Relaxed surfaces of Y3AsS3 (I4132)

Miller indices refer to the conventional cell with roughly a = 11.1 Å. A slab's termination, or an adsorbate's site, needn't be the most stable one. Unless it was free, the lattice is the bulk crystal's, which may come from another functional.

A (100) slab (8 As, 24 S and 24 Y atoms), relaxed in r2SCAN:
56
Lattice="11.3114 0 0 0 11.3114 0 0 0 23.9751" pbc="T T F"
S 1.422 7.269 7.48
S 9.889 9.698 7.48
As 7.073 7.078 7.627
As 4.238 9.889 7.627
S 1.519 1.245 7.826
Y 4.158 1.415 7.82
S 6.932 1.418 7.766
S 4.379 4.238 7.766
Y 7.153 4.241 7.82
S 9.792 4.411 7.826
Y 4.109 7.059 7.787
Y 7.203 9.908 7.787
Y 10.047 7.075 7.938
Y 1.264 9.892 7.938
S 4.32 7.068 10.431
S 6.992 9.899 10.431
Y 7.161 1.346 10.536
Y 1.317 1.408 10.467
Y 9.994 4.248 10.467
Y 4.151 4.31 10.536
As 4.248 1.409 10.587
As 7.063 4.246 10.587
S 9.818 6.998 10.628
Y 7.079 7.142 10.591
Y 4.232 9.825 10.591
S 1.493 9.969 10.628
S 9.887 1.509 10.712
S 1.424 4.146 10.712
S 7.08 1.509 13.263
S 4.232 4.146 13.263
S 7.149 6.998 13.347
S 4.162 9.969 13.347
Y 9.807 1.346 13.439
As 1.407 1.409 13.388
As 9.904 4.246 13.388
Y 1.505 4.31 13.439
Y 9.888 7.142 13.384
Y 1.424 9.825 13.384
Y 4.338 1.408 13.508
Y 6.973 4.248 13.508
S 1.336 7.068 13.544
S 9.975 9.899 13.544
Y 6.92 7.075 16.037
Y 4.391 9.892 16.037
S 4.137 1.245 16.149
S 7.175 4.411 16.149
Y 1.498 1.415 16.155
S 10.035 1.418 16.209
S 1.276 4.238 16.209
Y 9.814 4.241 16.155
Y 1.547 7.059 16.188
Y 9.765 9.908 16.188
As 9.894 7.078 16.348
As 1.418 9.889 16.348
S 4.234 7.269 16.495
S 7.078 9.698 16.495

A (310) slab (12 As, 36 S and 36 Y atoms), relaxed in r2SCAN:
84
Lattice="11.3114 0 0 -5.6557 17.8849 0 0 0 26.2168" pbc="T T F"
S -4.426 16.335 7.729
S 1.589 16.366 7.711
Y 4.236 16.459 7.791
S 3.958 10.139 8.115
S 4.221 1.261 8.482
As 9.91 1.127 8.571
Y 6.895 0.95 8.718
S -1.122 9.802 8.701
Y 1.568 0.92 8.813
Y 1.556 9.831 8.894
S 1.406 3.542 9.29
Y 4.302 12.287 9.437
As 1.419 12.515 9.428
As 7.054 3.666 9.517
Y -1.424 12.326 9.519
S 7.1 12.527 9.542
Y 10.035 3.662 9.702
Y 4.077 3.572 9.806
Y -4.168 15.214 10.158
As 4.232 15.195 10.249
Y 1.325 15.258 10.167
S -1.418 14.979 10.313
S 4.303 6.109 10.616
S -1.563 6.209 10.604
Y 6.942 6.237 10.62
S 7.146 0.047 11.202
Y -1.394 8.85 11.199
Y 9.89 0.073 11.341
S -4.327 17.768 11.269
S 1.372 9.009 11.414
S 7.177 8.876 11.45
S 4.257 11.729 12.041
Y 7.004 11.533 12.124
S 9.823 2.712 12.171
As -1.402 11.604 12.199
Y 7.067 2.595 12.284
Y 1.503 11.643 12.251
S 4.322 2.747 12.363
S 1.404 14.304 12.81
As -4.239 14.327 12.958
Y -1.327 14.397 12.995
Y 4.147 14.304 13.053
Y -1.327 5.276 13.222
Y 4.147 5.37 13.164
As 7.073 5.346 13.259
S 1.404 5.369 13.407
S 4.322 16.927 13.854
Y -4.245 17.079 13.933
Y 1.503 8.03 13.966
As -1.402 8.069 14.018
S -1.488 16.961 14.045
Y 7.004 8.14 14.092
S 4.257 7.944 14.175
S 1.372 10.665 14.802
S 7.177 10.797 14.767
Y 4.234 1.716 14.876
S 6.985 1.905 14.947
S 1.491 1.741 15.015
Y -1.394 10.823 15.018
Y 6.942 13.436 15.597
S -1.563 13.465 15.612
S 4.303 13.564 15.601
S -1.418 4.695 15.903
Y 1.325 4.416 16.05
As 4.232 4.479 15.968
Y 7.143 4.459 16.059
Y 4.077 16.102 16.411
Y -1.277 16.011 16.515
S 7.1 7.146 16.674
Y -1.424 7.347 16.698
As -4.258 16.008 16.7
As 1.419 7.159 16.788
Y 4.302 7.386 16.78
S 1.406 16.132 16.927
Y 1.556 9.843 17.323
Y 7.224 0.869 17.404
Y 1.239 0.839 17.499
S -1.122 9.871 17.516
As 4.255 0.661 17.646
S 9.877 0.527 17.735
S 3.958 9.535 18.102
Y 4.236 3.215 18.426
S 1.589 3.307 18.506
S 6.885 3.338 18.488

A (110) slab (8 As, 24 S and 24 Y atoms), relaxed in r2SCAN:
56
Lattice="9.796 0 0 -3.2653 9.2357 0 0 0 31.4322" pbc="T T F"
S 6.3 8.072 7.45
S 2.304 3.285 7.825
Y 0.719 1.131 7.978
Y 7.098 7.033 9.631
As 2.454 -0.001 9.734
Y 3.999 2.396 9.7
Y 0.982 4.609 9.731
S -0.738 2.39 9.8
S 5.687 4.613 9.815
S 2.4 6.821 9.863
S 5.571 1.266 11.644
Y 7.313 3.413 11.644
As -0.843 5.786 11.629
Y 4.064 5.885 11.693
S 5.786 8.035 11.735
Y 0.918 8.097 11.667
Y 0.722 1.118 11.827
As 2.453 3.449 11.777
S -0.835 2.452 13.64
S -0.805 9.21 13.576
As 5.71 4.607 13.727
S 2.429 6.816 13.678
Y 4.113 2.172 13.78
Y 0.79 4.648 13.83
Y -2.44 7.007 13.755
S 2.547 3.491 15.621
S -0.938 5.74 15.646
Y 7.427 3.392 15.723
Y 3.988 5.824 15.709
S 5.707 1.256 15.812
S 5.724 7.955 15.787
Y 4.119 9.221 17.602
Y 3.942 2.293 17.652
As 5.706 4.61 17.705
Y -2.376 6.962 17.677
S 8.882 2.253 17.754
S 2.59 6.957 17.793
S 2.421 0.002 17.856
Y 0.813 7.98 19.605
As 5.699 1.153 19.656
Y 7.459 3.484 19.739
S -0.884 5.825 19.698
Y 0.797 1.255 19.765
S 2.602 3.366 19.788
Y 4.046 5.724 19.788
As 5.736 8.06 19.803
S 8.896 2.228 21.569
S 5.719 4.59 21.617
S 2.499 7.027 21.632
As 2.447 0.005 21.698
Y 7.284 0.153 21.701
Y 4.191 2.26 21.733
Y -2.266 6.727 21.801
Y 0.827 7.981 23.454
S 5.594 0.958 23.607
S -1.02 6.321 23.982
